Relaxed structures from a DFT study of RuCp2 adsorbed on bare CoSi2(111), ending in a Si-Co-Si trilayer

They can include metastable forms and reference structures, such as a clean host or a free molecule. Learned potentials proposed many of the starting structures, and made any amorphous part.

A slab (C10Co27H10RuSi54), relaxed in r2SCAN+rVV10 with the first 27 atoms held:
102
Lattice="11.2586 0 0 -5.6293 9.7502 0 0 0 29" pbc="T T F"
Si 0 0 5
Si 3.753 0 5
Si 7.506 0 5
Si -1.876 3.25 5
Si 1.876 3.25 5
Si 5.629 3.25 5
Si -3.753 6.5 5
Si 0 6.5 5
Si 3.753 6.5 5
Co 0 2.167 5.766
Co 3.753 2.167 5.766
Co 7.506 2.167 5.766
Co -1.876 5.417 5.766
Co 1.876 5.417 5.766
Co 5.629 5.417 5.766
Co -3.753 8.667 5.766
Co 0 8.667 5.766
Co 3.753 8.667 5.766
Si 1.876 1.083 6.532
Si 5.629 1.083 6.532
Si 9.382 1.083 6.532
Si 0 4.333 6.532
Si 3.753 4.333 6.532
Si 7.506 4.333 6.532
Si -1.876 7.583 6.532
Si 1.876 7.583 6.532
Si 5.629 7.583 6.532
Si 0.007 2.165 8.042
Si 3.759 2.163 8.04
Si 7.509 2.163 8.043
Si -1.869 5.415 8.042
Si 1.882 5.414 8.04
Si 5.635 5.413 8.042
Si -3.746 8.665 8.042
Si 0.006 8.664 8.04
Si 3.758 8.664 8.042
Co 1.883 1.081 8.845
Co 5.633 1.079 8.843
Co 9.387 1.082 8.845
Co 0.007 4.331 8.846
Co 3.759 4.33 8.841
Co 7.513 4.329 8.845
Co -1.87 7.581 8.845
Co 1.881 7.581 8.841
Co 5.635 7.581 8.844
Si -1.87 3.248 9.633
Si 1.884 3.248 9.636
Si 5.635 3.246 9.633
Si -3.747 6.498 9.631
Si 0.007 6.499 9.637
Si 3.757 6.497 9.632
Si -5.623 9.748 9.63
Si -1.87 9.748 9.639
Si 1.881 9.748 9.635
Si 1.892 1.079 11.139
Si 5.642 1.078 11.139
Si 9.392 1.08 11.142
Si 0.015 4.331 11.14
Si 3.766 4.327 11.134
Si 7.519 4.325 11.142
Si -1.862 7.58 11.14
Si 1.888 7.58 11.134
Si 5.643 7.579 11.138
Co -1.868 3.244 11.93
Co 5.643 3.246 11.929
Co 1.892 3.25 11.932
Co -3.742 6.495 11.925
Co 0.016 6.498 11.934
Co 3.762 6.495 11.928
Co -5.619 9.746 11.923
Co -1.865 9.746 11.935
Co 1.89 9.748 11.931
Si 0.018 2.169 12.573
Si 3.762 2.164 12.584
Si 7.505 2.159 12.612
Si -1.86 5.42 12.576
Si 1.887 5.416 12.593
Si 5.63 5.417 12.575
Si -3.744 8.665 12.586
Si 0.009 8.666 12.588
Si 3.76 8.656 12.574
H 9.5 1.067 14.65
H 7.511 4.432 14.68
H 5.285 3.014 15.236
H 1.61 9.492 15.283
C 9.113 0.909 15.645
C 7.17 4.144 15.662
C 7.914 0.209 15.983
C 5.992 3.39 15.96
Ru 7.739 2.28 16.68
C 9.719 1.368 16.85
H -0.621 1.93 16.923
C 7.824 4.454 16.889
H -2.519 5.014 16.994
C 7.784 0.227 17.404
C 5.914 3.242 17.376
C 8.898 0.946 17.94
H 5.138 2.724 17.917
C 7.048 3.897 17.951
H 1.355 9.53 17.972
H 9.085 1.136 18.985
H 7.277 3.959 19.004

A slab (C10Co27H10RuSi54), relaxed in r2SCAN+rVV10 with the first 27 atoms held:
102
Lattice="11.2586 0 0 -5.6293 9.7502 0 0 0 29" pbc="T T F"
Si 0 0 5
Si 3.753 0 5
Si 7.506 0 5
Si -1.876 3.25 5
Si 1.876 3.25 5
Si 5.629 3.25 5
Si -3.753 6.5 5
Si 0 6.5 5
Si 3.753 6.5 5
Co 0 2.167 5.766
Co 3.753 2.167 5.766
Co 7.506 2.167 5.766
Co -1.876 5.417 5.766
Co 1.876 5.417 5.766
Co 5.629 5.417 5.766
Co -3.753 8.667 5.766
Co 0 8.667 5.766
Co 3.753 8.667 5.766
Si 1.876 1.083 6.532
Si 5.629 1.083 6.532
Si 9.382 1.083 6.532
Si 0 4.333 6.532
Si 3.753 4.333 6.532
Si 7.506 4.333 6.532
Si -1.876 7.583 6.532
Si 1.876 7.583 6.532
Si 5.629 7.583 6.532
Si 0.005 2.165 8.043
Si 3.757 2.162 8.042
Si 7.511 2.163 8.042
Si -1.871 5.411 8.04
Si 1.881 5.411 8.04
Si 5.635 5.411 8.04
Si -3.748 8.659 8.042
Si 0.005 8.659 8.042
Si 3.758 8.66 8.043
Co 1.88 1.078 8.845
Co 5.634 1.078 8.843
Co 9.389 1.079 8.845
Co 0.005 4.33 8.844
Co 3.757 4.328 8.84
Co 7.512 4.329 8.841
Co -1.872 7.576 8.846
Co 1.881 7.576 8.845
Co 5.634 7.576 8.846
Si -1.871 3.246 9.635
Si 1.88 3.246 9.634
Si 5.634 3.247 9.632
Si -3.748 6.492 9.637
Si 0.005 6.494 9.64
Si 3.757 6.492 9.636
Si -5.625 9.744 9.63
Si -1.872 9.744 9.629
Si 1.881 9.744 9.628
Si 1.884 1.073 11.142
Si 5.639 1.071 11.137
Si 9.396 1.074 11.142
Si 0.01 4.322 11.139
Si 3.761 4.322 11.133
Si 7.518 4.322 11.134
Si -1.866 7.569 11.14
Si 1.886 7.568 11.14
Si 5.64 7.567 11.14
Co -1.867 3.236 11.933
Co 1.884 3.236 11.931
Co 5.638 3.242 11.927
Co 0.009 6.489 11.937
Co 3.762 6.482 11.932
Co 7.514 6.483 11.934
Co -5.62 9.742 11.926
Co -1.868 9.741 11.922
Co 1.886 9.74 11.92
Si 0.006 2.168 12.612
Si 3.765 2.163 12.573
Si 7.505 2.163 12.574
Si -1.87 5.406 12.59
Si 1.882 5.406 12.587
Si 5.635 5.405 12.593
Si -3.746 8.647 12.573
Si 3.757 8.646 12.569
Si 0.006 8.658 12.585
H 1.984 1.01 14.633
H 9.321 0.979 14.601
H -1.95 3.575 15.326
H 1.863 3.627 15.269
C 1.902 1.419 15.628
C 9.381 1.356 15.61
C 9.377 2.732 15.997
C 1.835 2.806 15.968
Ru 0.001 1.823 16.657
C 9.479 0.559 16.786
C 1.843 0.659 16.832
H 3.876 9.231 16.82
H -3.757 9.333 16.903
C 9.463 2.784 17.42
C 1.743 2.903 17.388
C 9.528 1.442 17.909
C 1.746 1.576 17.923
H -1.78 3.68 18.022
H 1.681 3.816 17.959
H 9.603 1.147 18.944
H 1.683 1.314 18.968

A slab (C10Co27H10RuSi54), relaxed in r2SCAN+rVV10 with the first 27 atoms held:
102
Lattice="11.2586 0 0 -5.6293 9.7502 0 0 0 29" pbc="T T F"
Si 0 0 5
Si 3.753 0 5
Si 7.506 0 5
Si -1.876 3.25 5
Si 1.876 3.25 5
Si 5.629 3.25 5
Si -3.753 6.5 5
Si 0 6.5 5
Si 3.753 6.5 5
Co 0 2.167 5.766
Co 3.753 2.167 5.766
Co 7.506 2.167 5.766
Co -1.876 5.417 5.766
Co 1.876 5.417 5.766
Co 5.629 5.417 5.766
Co -3.753 8.667 5.766
Co 0 8.667 5.766
Co 3.753 8.667 5.766
Si 1.876 1.083 6.532
Si 5.629 1.083 6.532
Si 9.382 1.083 6.532
Si 0 4.333 6.532
Si 3.753 4.333 6.532
Si 7.506 4.333 6.532
Si -1.876 7.583 6.532
Si 1.876 7.583 6.532
Si 5.629 7.583 6.532
Si -0.006 2.169 8.038
Si 3.758 2.172 8.046
Si 7.522 2.169 8.039
Si -1.872 5.399 8.04
Si 1.881 5.411 8.04
Si 5.636 5.412 8.039
Si -3.756 8.659 8.046
Si 0.013 8.659 8.047
Si 3.758 8.665 8.039
Co 1.87 1.086 8.838
Co 5.644 1.086 8.839
Co 9.387 1.081 8.846
Co 0.004 4.327 8.846
Co 3.758 4.334 8.848
Co 7.512 4.327 8.846
Co -1.872 7.568 8.839
Co 1.886 7.577 8.847
Co 5.63 7.577 8.847
Si 1.881 3.252 9.639
Si 5.635 3.252 9.639
Si 0.01 6.492 9.634
Si 7.505 6.492 9.635
Si -1.873 9.748 9.555
Si 1.887 9.744 9.636
Si 5.628 9.744 9.637
Si -1.871 3.245 9.65
Si 3.758 6.496 9.65
Si 1.871 1.085 11.136
Si 5.656 1.085 11.138
Si 9.393 1.077 11.141
Si 0.009 4.323 11.141
Si 3.764 4.332 11.141
Si 7.517 4.324 11.141
Si -1.866 7.556 11.139
Si 1.894 7.571 11.14
Si 5.633 7.571 11.14
Co -1.867 9.742 11.82
Co -1.868 3.242 11.949
Co 1.885 3.243 11.938
Co 5.64 3.244 11.939
Co -3.745 6.49 11.933
Co 0.01 6.489 11.931
Co -5.622 9.743 11.935
Co 1.888 9.743 11.935
Co 3.762 6.493 11.953
Si 3.759 2.152 12.543
Si -3.739 8.665 12.54
Si 0 8.664 12.538
Si 0.006 2.161 12.604
Si 7.511 2.16 12.605
Si -1.871 5.411 12.602
Si 1.883 5.411 12.601
Si 5.635 5.411 12.602
Si 3.759 8.661 12.601
H -0.792 7.509 15.648
H 6.033 0.182 15.665
C 2.679 0.331 15.678
H 1.711 0.809 15.665
C 3.945 0.996 15.677
H 4.101 2.064 15.691
H -3.46 7.895 15.663
C -1.293 8.464 15.663
C -2.708 8.67 15.663
C -0.66 9.748 15.672
Ru -1.858 9.53 17.48
H 6.036 0.153 19.286
C 2.686 0.309 19.293
H 1.719 0.788 19.299
C 3.951 0.971 19.296
H 4.109 2.038 19.301
H -0.791 7.487 19.274
H -3.459 7.88 19.282
C -1.291 8.443 19.28
C -2.704 8.651 19.285
C -0.657 9.723 19.287

A slab (C10Co27H10RuSi54), relaxed in rev-vdW-DF2 with the first 27 atoms held:
102
Lattice="11.3464 0 0 -5.6732 9.8263 0 0 0 29.2262" pbc="T T F"
Si 0 0 5.039
Si 3.782 0 5.039
Si 7.564 0 5.039
Si -1.891 3.275 5.039
Si 1.891 3.275 5.039
Si 5.673 3.275 5.039
Si -3.782 6.551 5.039
Si 0 6.551 5.039
Si 3.782 6.551 5.039
Co 0 2.184 5.811
Co 3.782 2.184 5.811
Co 7.565 2.184 5.811
Co -1.891 5.459 5.811
Co 1.891 5.459 5.811
Co 5.673 5.459 5.811
Co -3.782 8.735 5.811
Co 0 8.735 5.811
Co 3.782 8.735 5.811
Si 1.891 1.091 6.583
Si 5.673 1.091 6.583
Si 9.455 1.091 6.583
Si 0 4.367 6.583
Si 3.782 4.367 6.583
Si 7.564 4.367 6.583
Si -1.891 7.642 6.583
Si 1.891 7.642 6.583
Si 5.673 7.642 6.583
Si 0.005 2.183 8.103
Si 3.785 2.181 8.102
Si 7.567 2.18 8.104
Si -1.885 5.457 8.103
Si 1.894 5.457 8.101
Si 5.677 5.456 8.104
Si -3.777 8.733 8.103
Si 0.004 8.731 8.101
Si 3.785 8.732 8.103
Co 1.895 1.09 8.918
Co 5.675 1.088 8.915
Co 9.459 1.091 8.917
Co 0.004 4.365 8.919
Co 3.785 4.365 8.913
Co 7.57 4.364 8.916
Co -1.886 7.64 8.918
Co 1.894 7.64 8.914
Co 5.677 7.641 8.916
Si -1.887 3.273 9.725
Si 1.896 3.274 9.728
Si 5.677 3.273 9.719
Si -3.778 6.549 9.721
Si 0.005 6.549 9.727
Si 3.785 6.548 9.723
Si -5.669 9.824 9.723
Si -1.887 9.824 9.727
Si 1.894 9.824 9.722
Si 1.9 1.088 11.233
Si 5.682 1.087 11.231
Si 9.463 1.089 11.234
Si 0.009 4.363 11.234
Si 3.79 4.362 11.228
Si 7.575 4.36 11.233
Si -1.881 7.638 11.233
Si 1.899 7.639 11.228
Si 5.682 7.639 11.231
Co -1.887 3.27 12.04
Co 1.901 3.275 12.041
Co 5.683 3.273 12.03
Co -3.775 6.547 12.032
Co 0.012 6.548 12.04
Co 3.786 6.546 12.036
Co -5.667 9.823 12.035
Co -1.884 9.822 12.04
Co 1.901 9.825 12.034
Si 0.01 2.185 12.722
Si 3.787 2.181 12.719
Si 7.559 2.178 12.75
Si -1.881 5.461 12.72
Si 1.897 5.458 12.733
Si 5.671 5.461 12.712
Si -3.778 8.732 12.728
Si 0.004 8.733 12.721
Si 3.786 8.727 12.717
H 7.561 4.444 14.845
H 9.504 1.085 14.886
H 5.252 3.087 15.283
H 1.486 9.612 15.3
C 9.037 0.898 15.85
C 7.161 4.155 15.814
C 5.941 3.436 16.049
C 7.796 0.212 16.072
Ru 7.62 2.263 16.842
C 9.564 1.29 17.12
C 7.764 4.436 17.08
H -2.65 4.973 17.237
H -0.851 1.825 17.287
C 7.56 0.175 17.483
C 5.789 3.279 17.464
H 4.962 2.782 17.965
H 1.032 9.544 17.975
C 8.651 0.843 18.133
C 6.916 3.895 18.102
H 8.768 0.983 19.204
H 7.096 3.947 19.173

A slab (C10Co27H10RuSi54), relaxed in vdW-DF2 with the first 27 atoms held:
102
Lattice="11.6053 0 0 -5.8027 10.0505 0 0 0 29.8932" pbc="T T F"
Si 0 0 5.154
Si 3.869 0 5.154
Si 7.737 0 5.154
Si -1.934 3.35 5.154
Si 1.934 3.35 5.154
Si 5.802 3.35 5.154
Si -3.869 6.7 5.154
Si 0 6.7 5.154
Si 3.869 6.7 5.154
Co 0 2.234 5.944
Co 3.869 2.234 5.944
Co 7.737 2.234 5.944
Co -1.934 5.584 5.944
Co 1.934 5.584 5.944
Co 5.802 5.584 5.944
Co -3.869 8.934 5.944
Co 0 8.934 5.944
Co 3.869 8.934 5.944
Si 1.934 1.116 6.733
Si 5.802 1.116 6.733
Si 9.671 1.116 6.733
Si 0 4.466 6.733
Si 3.869 4.466 6.733
Si 7.737 4.466 6.733
Si -1.934 7.817 6.733
Si 1.934 7.817 6.733
Si 5.802 7.817 6.733
Si 0.008 2.232 8.281
Si 3.874 2.231 8.28
Si 7.742 2.23 8.283
Si -1.926 5.582 8.282
Si 1.941 5.581 8.28
Si 5.808 5.581 8.281
Si -3.862 8.932 8.282
Si 0.006 8.931 8.28
Si 3.874 8.931 8.281
Co 1.941 1.115 9.127
Co 5.807 1.113 9.125
Co 9.678 1.114 9.123
Co 0.008 4.465 9.127
Co 3.874 4.464 9.123
Co 7.743 4.464 9.123
Co -1.927 7.815 9.127
Co 1.94 7.814 9.122
Co 5.808 7.814 9.125
Si -1.928 3.348 9.963
Si 1.941 3.348 9.971
Si 5.808 3.347 9.964
Si -3.862 6.698 9.964
Si 0.007 6.698 9.969
Si 3.873 6.697 9.965
Si -5.796 10.048 9.965
Si -1.929 10.048 9.971
Si 1.94 10.048 9.963
Si 1.949 1.112 11.504
Si 5.815 1.111 11.5
Si 9.686 1.112 11.498
Si 0.015 4.462 11.503
Si 3.881 4.46 11.498
Si 7.751 4.462 11.498
Si -1.92 7.812 11.503
Si 1.947 7.812 11.497
Si 5.816 7.812 11.5
Co -1.924 3.344 12.318
Co 1.949 3.347 12.328
Co 5.816 3.348 12.321
Co -3.856 6.695 12.319
Co 0.016 6.697 12.325
Co 3.877 6.694 12.321
Co -5.791 10.046 12.321
Co -1.922 10.046 12.329
Co 1.949 10.046 12.318
Si 0.011 2.235 13.049
Si 7.738 2.227 13.047
Si -1.921 5.585 13.046
Si 5.804 5.586 13.043
Si 3.876 8.925 13.042
Si 3.878 2.232 13.055
Si 1.942 5.582 13.057
Si -3.862 8.931 13.055
Si 0.009 8.933 13.052
H 9.744 1.082 15.406
H 7.808 4.511 15.359
H 1.584 9.896 15.892
H 5.49 3.257 15.97
C 7.453 4.279 16.35
C 9.312 0.896 16.376
C 8.06 0.241 16.636
C 6.223 3.613 16.677
Ru 7.941 2.353 17.438
C 9.901 1.248 17.634
C 8.127 4.6 17.574
H -2.534 5.113 17.66
H -0.756 1.742 17.772
C 7.877 0.187 18.058
C 6.136 3.525 18.106
H 1.237 9.794 18.572
C 9.014 0.811 18.676
H 5.323 3.09 18.666
C 7.313 4.133 18.662
H 9.18 0.918 19.736
H 7.539 4.236 19.711
